Relaxed surfaces of FePd7 (I4/mmm)

Miller indices refer to the conventional cell with roughly a = 3.9 Å, c = 15.7 Å. A slab's termination, or an adsorbate's site, needn't be the most stable one. Unless it was free, the lattice is the bulk crystal's, which may come from another functional.

A (114) slab (4 Fe and 28 Pd atoms, net moment 22.1 μB), relaxed in RPBE:
32
Lattice="5.5984 0 0 2.7992 9.6728 0 0 0 21.2116" pbc="T T F"
Pd 1.375 2.347 7.152
Pd 4.224 2.347 7.152
Pd 2.799 4.842 7.236
Pd 5.598 4.821 7.203
Pd 4.2 7.305 7.199
Pd 6.997 7.305 7.199
Pd 5.598 9.638 7.163
Fe 5.598 0.031 7.362
Pd 1.409 0.748 9.432
Pd 4.19 0.748 9.432
Pd 2.799 8.045 9.444
Fe 5.598 8.059 9.401
Pd 2.799 3.213 9.468
Pd 5.598 3.232 9.48
Pd 4.202 5.704 9.533
Pd 6.995 5.704 9.533
Pd 2.799 1.6 11.744
Pd 5.598 1.58 11.732
Pd 4.195 8.781 11.678
Pd 7.001 8.781 11.678
Pd 1.409 4.064 11.779
Pd 4.19 4.064 11.779
Fe 2.799 6.427 11.811
Pd 5.598 6.44 11.768
Fe 5.598 4.781 13.849
Pd 2.799 4.847 14.049
Pd 4.198 7.18 14.013
Pd 6.999 7.18 14.013
Pd 5.598 9.644 13.975
Pd 2.799 9.664 14.009
Pd 1.375 2.465 14.06
Pd 4.224 2.465 14.06

A (114) slab with H added as an adsorbate (8 Fe, 1 H and 56 Pd atoms, net moment 43.3 μB), relaxed in RPBE with the first 32 atoms held:
65
Lattice="2.7992 9.6728 0 -11.1968 0 0 0 0 21.2116" pbc="T T F"
Pd -9.822 2.347 5.902
Pd -6.973 2.347 5.902
Pd -4.224 2.347 5.902
Pd -1.375 2.347 5.902
Pd -6.997 7.305 5.949
Pd -4.2 7.305 5.949
Pd -1.399 7.305 5.949
Pd 1.399 7.305 5.949
Pd -5.598 9.638 5.913
Pd 0 9.638 5.913
Pd -8.398 4.842 5.986
Pd -5.598 4.821 5.953
Pd -2.799 4.842 5.986
Pd 0 4.821 5.953
Fe -5.598 0.031 6.112
Fe 0 0.031 6.112
Pd -9.788 0.748 8.182
Pd -7.007 0.748 8.182
Pd -4.19 0.748 8.182
Pd -1.409 0.748 8.182
Pd -8.398 3.213 8.218
Pd -5.598 3.232 8.23
Pd -2.799 3.213 8.218
Pd 0 3.232 8.23
Pd -8.398 8.045 8.194
Pd -2.799 8.045 8.194
Fe -5.598 8.059 8.151
Fe 0 8.059 8.151
Pd -6.995 5.704 8.283
Pd -4.202 5.704 8.283
Pd -1.396 5.704 8.283
Pd 1.396 5.704 8.283
Pd -6.999 8.787 10.433
Pd -4.19 8.787 10.436
Pd -1.401 8.789 10.439
Pd 1.405 8.789 10.437
Pd -8.395 1.6 10.498
Pd -5.598 1.585 10.495
Pd -2.796 1.604 10.505
Pd 0.002 1.586 10.488
Pd -9.787 4.068 10.53
Pd -7.007 4.067 10.529
Pd -4.193 4.062 10.537
Pd -1.408 4.069 10.529
Pd -5.594 6.443 10.519
Pd 0.003 6.446 10.518
Fe -8.397 6.433 10.562
Fe -2.798 6.428 10.562
Fe -5.61 4.788 12.605
Fe 0.001 4.786 12.603
Pd -5.601 9.645 12.736
Pd -9.811 2.471 12.813
Pd -6.982 2.479 12.819
Pd -4.211 2.474 12.84
Pd -1.354 2.483 12.82
Pd -2.805 4.848 12.8
Pd -8.395 4.853 12.802
Pd -7 7.188 12.767
Pd -4.201 7.176 12.77
Pd -1.397 7.167 12.77
Pd 1.406 7.182 12.768
Pd -2.826 9.643 12.79
Pd 0.02 9.643 12.773
Pd 2.798 9.668 12.761
H -4.219 0.765 13.549

A (114) slab with H added as an adsorbate (8 Fe, 1 H and 56 Pd atoms, net moment 43.3 μB), relaxed in RPBE with the first 32 atoms held:
65
Lattice="2.7992 9.6728 0 -11.1968 0 0 0 0 21.2116" pbc="T T F"
Pd -9.822 2.347 5.902
Pd -6.973 2.347 5.902
Pd -4.224 2.347 5.902
Pd -1.375 2.347 5.902
Pd -6.997 7.305 5.949
Pd -4.2 7.305 5.949
Pd -1.399 7.305 5.949
Pd 1.399 7.305 5.949
Pd -5.598 9.638 5.913
Pd 0 9.638 5.913
Pd -8.398 4.842 5.986
Pd -5.598 4.821 5.953
Pd -2.799 4.842 5.986
Pd 0 4.821 5.953
Fe -5.598 0.031 6.112
Fe 0 0.031 6.112
Pd -9.788 0.748 8.182
Pd -7.007 0.748 8.182
Pd -4.19 0.748 8.182
Pd -1.409 0.748 8.182
Pd -8.398 3.213 8.218
Pd -5.598 3.232 8.23
Pd -2.799 3.213 8.218
Pd 0 3.232 8.23
Pd -8.398 8.045 8.194
Pd -2.799 8.045 8.194
Fe -5.598 8.059 8.151
Fe 0 8.059 8.151
Pd -6.995 5.704 8.283
Pd -4.202 5.704 8.283
Pd -1.396 5.704 8.283
Pd 1.396 5.704 8.283
Pd -6.999 8.784 10.432
Pd -4.194 8.785 10.435
Pd -1.403 8.788 10.434
Pd 1.403 8.785 10.43
Pd -8.394 1.601 10.503
Pd -5.597 1.587 10.501
Pd -2.801 1.603 10.503
Pd 0.001 1.584 10.489
Pd -9.787 4.065 10.527
Pd -7.006 4.067 10.536
Pd -4.186 4.069 10.537
Pd -1.407 4.067 10.527
Pd -5.595 6.442 10.518
Pd 0 6.441 10.52
Fe -8.398 6.428 10.561
Fe -2.798 6.43 10.563
Fe -5.601 4.792 12.598
Fe 0.001 4.773 12.602
Pd -5.61 9.633 12.732
Pd 0.016 9.639 12.732
Pd -9.82 2.465 12.816
Pd -1.376 2.466 12.816
Pd -8.411 4.852 12.803
Pd -2.781 4.854 12.801
Pd -7 7.172 12.766
Pd -4.196 7.178 12.772
Pd -1.397 7.191 12.769
Pd 1.4 7.186 12.766
Pd -2.798 9.647 12.802
Pd -8.397 9.661 12.758
Pd -6.996 2.471 12.861
Pd -4.199 2.473 12.859
H -5.596 1.567 13.606

A (114) slab with H added as an adsorbate (8 Fe, 1 H and 56 Pd atoms, net moment 43.3 μB), relaxed in RPBE with the first 32 atoms held:
65
Lattice="2.7992 9.6728 0 -11.1968 0 0 0 0 21.2116" pbc="T T F"
Pd -9.822 2.347 5.902
Pd -6.973 2.347 5.902
Pd -4.224 2.347 5.902
Pd -1.375 2.347 5.902
Pd -6.997 7.305 5.949
Pd -4.2 7.305 5.949
Pd -1.399 7.305 5.949
Pd 1.399 7.305 5.949
Pd -5.598 9.638 5.913
Pd 0 9.638 5.913
Pd -8.398 4.842 5.986
Pd -5.598 4.821 5.953
Pd -2.799 4.842 5.986
Pd 0 4.821 5.953
Fe -5.598 0.031 6.112
Fe 0 0.031 6.112
Pd -9.788 0.748 8.182
Pd -7.007 0.748 8.182
Pd -4.19 0.748 8.182
Pd -1.409 0.748 8.182
Pd -8.398 3.213 8.218
Pd -5.598 3.232 8.23
Pd -2.799 3.213 8.218
Pd 0 3.232 8.23
Pd -8.398 8.045 8.194
Pd -2.799 8.045 8.194
Fe -5.598 8.059 8.151
Fe 0 8.059 8.151
Pd -6.995 5.704 8.283
Pd -4.202 5.704 8.283
Pd -1.396 5.704 8.283
Pd 1.396 5.704 8.283
Pd -6.996 8.794 10.433
Pd -4.191 8.792 10.434
Pd -1.4 8.793 10.431
Pd 1.405 8.796 10.433
Pd -8.387 1.611 10.507
Pd -5.594 1.592 10.497
Pd -2.802 1.612 10.507
Pd 0.004 1.591 10.487
Pd -9.784 4.072 10.528
Pd -7.002 4.075 10.537
Pd -4.185 4.076 10.537
Pd -1.403 4.073 10.528
Pd -5.596 6.45 10.516
Pd 0.005 6.451 10.517
Fe -8.396 6.437 10.561
Fe -2.793 6.436 10.561
Fe -5.593 4.83 12.606
Fe 0.006 4.796 12.602
Pd -5.594 9.651 12.737
Pd 0.009 9.654 12.736
Pd -11.19 0.006 12.762
Pd -9.819 2.478 12.815
Pd -1.364 2.479 12.814
Pd -8.41 4.867 12.8
Pd -2.773 4.869 12.8
Pd -6.996 7.19 12.766
Pd -4.192 7.19 12.765
Pd -1.391 7.2 12.765
Pd 1.407 7.2 12.765
Pd -2.793 9.66 12.764
Pd -7.002 2.469 12.851
Pd -4.182 2.472 12.851
H -5.592 3.111 13.674

A (114) slab with O added as an adsorbate (8 Fe, 1 O and 56 Pd atoms, net moment 42.7 μB), relaxed in RPBE with the first 32 atoms held:
65
Lattice="2.7992 9.6728 0 -11.1968 0 0 0 0 21.2116" pbc="T T F"
Pd -9.822 2.347 5.902
Pd -6.973 2.347 5.902
Pd -4.224 2.347 5.902
Pd -1.375 2.347 5.902
Pd -6.997 7.305 5.949
Pd -4.2 7.305 5.949
Pd -1.399 7.305 5.949
Pd 1.399 7.305 5.949
Pd -5.598 9.638 5.913
Pd 0 9.638 5.913
Pd -8.398 4.842 5.986
Pd -5.598 4.821 5.953
Pd -2.799 4.842 5.986
Pd 0 4.821 5.953
Fe -5.598 0.031 6.112
Fe 0 0.031 6.112
Pd -9.788 0.748 8.182
Pd -7.007 0.748 8.182
Pd -4.19 0.748 8.182
Pd -1.409 0.748 8.182
Pd -8.398 3.213 8.218
Pd -5.598 3.232 8.23
Pd -2.799 3.213 8.218
Pd 0 3.232 8.23
Pd -8.398 8.045 8.194
Pd -2.799 8.045 8.194
Fe -5.598 8.059 8.151
Fe 0 8.059 8.151
Pd -6.995 5.704 8.283
Pd -4.202 5.704 8.283
Pd -1.396 5.704 8.283
Pd 1.396 5.704 8.283
Pd -6.999 8.782 10.425
Pd -4.2 8.788 10.426
Pd -1.401 8.793 10.429
Pd 1.403 8.788 10.429
Pd -8.414 1.61 10.517
Pd -5.6 1.583 10.481
Pd -2.783 1.611 10.515
Pd 0.001 1.582 10.493
Pd -9.794 4.075 10.541
Pd -7.006 4.06 10.52
Pd -4.189 4.06 10.521
Pd -1.4 4.075 10.541
Pd -5.596 6.437 10.517
Pd -0.002 6.452 10.505
Fe -8.399 6.424 10.556
Fe -2.797 6.426 10.554
Fe -5.597 4.776 12.601
Fe -0.002 4.878 12.696
Pd -5.595 9.637 12.73
Pd -0.005 9.635 12.73
Pd -6.958 2.454 12.811
Pd -4.239 2.45 12.81
Pd -8.342 4.856 12.789
Pd -2.853 4.852 12.79
Pd -6.987 7.189 12.762
Pd -4.199 7.194 12.761
Pd -1.414 7.184 12.752
Pd 1.405 7.178 12.754
Pd -8.394 9.621 12.754
Pd -2.801 9.661 12.759
Pd -9.749 2.415 12.877
Pd -1.446 2.404 12.876
O -0.005 3.501 13.893

A (114) slab with O added as an adsorbate (8 Fe, 1 O and 56 Pd atoms, net moment 42.9 μB), relaxed in RPBE with the first 32 atoms held:
65
Lattice="2.7992 9.6728 0 -11.1968 0 0 0 0 21.2116" pbc="T T F"
Pd -9.822 2.347 5.902
Pd -6.973 2.347 5.902
Pd -4.224 2.347 5.902
Pd -1.375 2.347 5.902
Pd -6.997 7.305 5.949
Pd -4.2 7.305 5.949
Pd -1.399 7.305 5.949
Pd 1.399 7.305 5.949
Pd -5.598 9.638 5.913
Pd 0 9.638 5.913
Pd -8.398 4.842 5.986
Pd -5.598 4.821 5.953
Pd -2.799 4.842 5.986
Pd 0 4.821 5.953
Fe -5.598 0.031 6.112
Fe 0 0.031 6.112
Pd -9.788 0.748 8.182
Pd -7.007 0.748 8.182
Pd -4.19 0.748 8.182
Pd -1.409 0.748 8.182
Pd -8.398 3.213 8.218
Pd -5.598 3.232 8.23
Pd -2.799 3.213 8.218
Pd 0 3.232 8.23
Pd -8.398 8.045 8.194
Pd -2.799 8.045 8.194
Fe -5.598 8.059 8.151
Fe 0 8.059 8.151
Pd -6.995 5.704 8.283
Pd -4.202 5.704 8.283
Pd -1.396 5.704 8.283
Pd 1.396 5.704 8.283
Pd -7.01 8.784 10.433
Pd -4.202 8.784 10.423
Pd -1.401 8.795 10.426
Pd 1.398 8.79 10.425
Pd -8.403 1.6 10.489
Pd -5.603 1.587 10.475
Pd -2.791 1.619 10.509
Pd -0.008 1.587 10.492
Pd -9.795 4.068 10.539
Pd -7.008 4.066 10.533
Pd -4.178 4.087 10.549
Pd -1.398 4.074 10.536
Pd -5.608 6.443 10.515
Pd 0.002 6.446 10.514
Fe -8.407 6.426 10.562
Fe -2.8 6.431 10.553
Fe -5.602 4.78 12.612
Fe 0.054 4.844 12.705
Pd -1.435 7.222 12.735
Pd -5.608 9.634 12.73
Pd -0.008 9.649 12.728
Pd -9.798 2.429 12.794
Pd -4.282 2.435 12.804
Pd -7.002 2.465 12.811
Pd -8.4 4.853 12.801
Pd -7.006 7.182 12.77
Pd -4.224 7.19 12.752
Pd 1.4 7.195 12.758
Pd 2.788 9.65 12.757
Pd -2.822 9.666 12.753
Pd -1.425 2.389 12.911
Pd -2.882 4.839 12.874
O -1.125 4.186 13.914

A (114) slab with CO added as an adsorbate (1 C, 8 Fe, 1 O and 56 Pd atoms, net moment 43 μB), relaxed in RPBE with the first 32 atoms held:
66
Lattice="2.7992 9.6728 0 -11.1968 0 0 0 0 21.2116" pbc="T T F"
Pd -9.822 2.347 5.902
Pd -6.973 2.347 5.902
Pd -4.224 2.347 5.902
Pd -1.375 2.347 5.902
Pd -6.997 7.305 5.949
Pd -4.2 7.305 5.949
Pd -1.399 7.305 5.949
Pd 1.399 7.305 5.949
Pd -5.598 9.638 5.913
Pd 0 9.638 5.913
Pd -8.398 4.842 5.986
Pd -5.598 4.821 5.953
Pd -2.799 4.842 5.986
Pd 0 4.821 5.953
Fe -5.598 0.031 6.112
Fe 0 0.031 6.112
Pd -9.788 0.748 8.182
Pd -7.007 0.748 8.182
Pd -4.19 0.748 8.182
Pd -1.409 0.748 8.182
Pd -8.398 3.213 8.218
Pd -5.598 3.232 8.23
Pd -2.799 3.213 8.218
Pd 0 3.232 8.23
Pd -8.398 8.045 8.194
Pd -2.799 8.045 8.194
Fe -5.598 8.059 8.151
Fe 0 8.059 8.151
Pd -6.995 5.704 8.283
Pd -4.202 5.704 8.283
Pd -1.396 5.704 8.283
Pd 1.396 5.704 8.283
Pd -6.998 8.793 10.447
Pd -4.201 8.789 10.441
Pd -1.414 8.793 10.446
Pd 1.403 8.789 10.434
Pd -8.398 1.603 10.507
Pd -5.597 1.584 10.496
Pd -2.801 1.599 10.496
Pd 0.001 1.585 10.486
Pd -9.779 4.071 10.526
Pd -4.183 4.069 10.528
Pd -1.402 4.066 10.525
Pd -5.605 6.441 10.515
Pd -0.001 6.448 10.516
Pd -6.994 4.049 10.55
Fe -8.393 6.429 10.562
Fe -2.797 6.43 10.558
Fe -5.576 4.801 12.603
Fe 0.007 4.779 12.598
Pd 0.002 9.645 12.738
Pd -9.855 2.487 12.816
Pd -4.205 2.491 12.811
Pd -1.385 2.462 12.81
Pd -8.388 4.842 12.802
Pd -2.77 4.848 12.799
Pd -4.199 7.146 12.767
Pd -7.001 7.178 12.766
Pd -1.393 7.181 12.768
Pd 1.405 7.182 12.764
Pd -5.605 9.645 12.835
Pd -2.783 9.641 12.843
Pd -8.391 9.663 12.762
Pd -6.99 2.44 12.881
C -6.972 0.763 14.136
O -7 0.743 15.325

A (114) slab with CO added as an adsorbate (1 C, 8 Fe, 1 O and 56 Pd atoms, net moment 42.9 μB), relaxed in RPBE with the first 32 atoms held:
66
Lattice="2.7992 9.6728 0 -11.1968 0 0 0 0 21.2116" pbc="T T F"
Pd -9.822 2.347 5.902
Pd -6.973 2.347 5.902
Pd -4.224 2.347 5.902
Pd -1.375 2.347 5.902
Pd -6.997 7.305 5.949
Pd -4.2 7.305 5.949
Pd -1.399 7.305 5.949
Pd 1.399 7.305 5.949
Pd -5.598 9.638 5.913
Pd 0 9.638 5.913
Pd -8.398 4.842 5.986
Pd -5.598 4.821 5.953
Pd -2.799 4.842 5.986
Pd 0 4.821 5.953
Fe -5.598 0.031 6.112
Fe 0 0.031 6.112
Pd -9.788 0.748 8.182
Pd -7.007 0.748 8.182
Pd -4.19 0.748 8.182
Pd -1.409 0.748 8.182
Pd -8.398 3.213 8.218
Pd -5.598 3.232 8.23
Pd -2.799 3.213 8.218
Pd 0 3.232 8.23
Pd -8.398 8.045 8.194
Pd -2.799 8.045 8.194
Fe -5.598 8.059 8.151
Fe 0 8.059 8.151
Pd -6.995 5.704 8.283
Pd -4.202 5.704 8.283
Pd -1.396 5.704 8.283
Pd 1.396 5.704 8.283
Pd -6.996 8.792 10.444
Pd -4.194 8.79 10.445
Pd -1.399 8.781 10.428
Pd 1.408 8.783 10.429
Pd -8.393 1.603 10.497
Pd -5.594 1.585 10.493
Pd -2.796 1.602 10.5
Pd 0.004 1.586 10.494
Pd -9.789 4.056 10.549
Pd -6.995 4.058 10.549
Pd -4.186 4.069 10.528
Pd -1.404 4.066 10.527
Pd -5.598 6.446 10.517
Pd 0.007 6.44 10.515
Fe -8.391 6.425 10.564
Fe -2.797 6.429 10.561
Fe -5.573 4.815 12.604
Fe -0.01 4.805 12.605
Pd 0.006 9.649 12.731
Pd -4.228 2.479 12.812
Pd -1.356 2.478 12.813
Pd -2.79 4.847 12.801
Pd -8.393 4.86 12.797
Pd -6.992 7.189 12.767
Pd -4.188 7.185 12.767
Pd -1.393 7.175 12.766
Pd 1.402 7.18 12.764
Pd -2.753 9.644 12.756
Pd 2.768 9.643 12.757
Pd -5.589 9.657 12.835
Pd -9.805 2.428 12.887
Pd -6.973 2.431 12.884
C -8.388 1.598 14.169
O -8.386 1.562 15.358
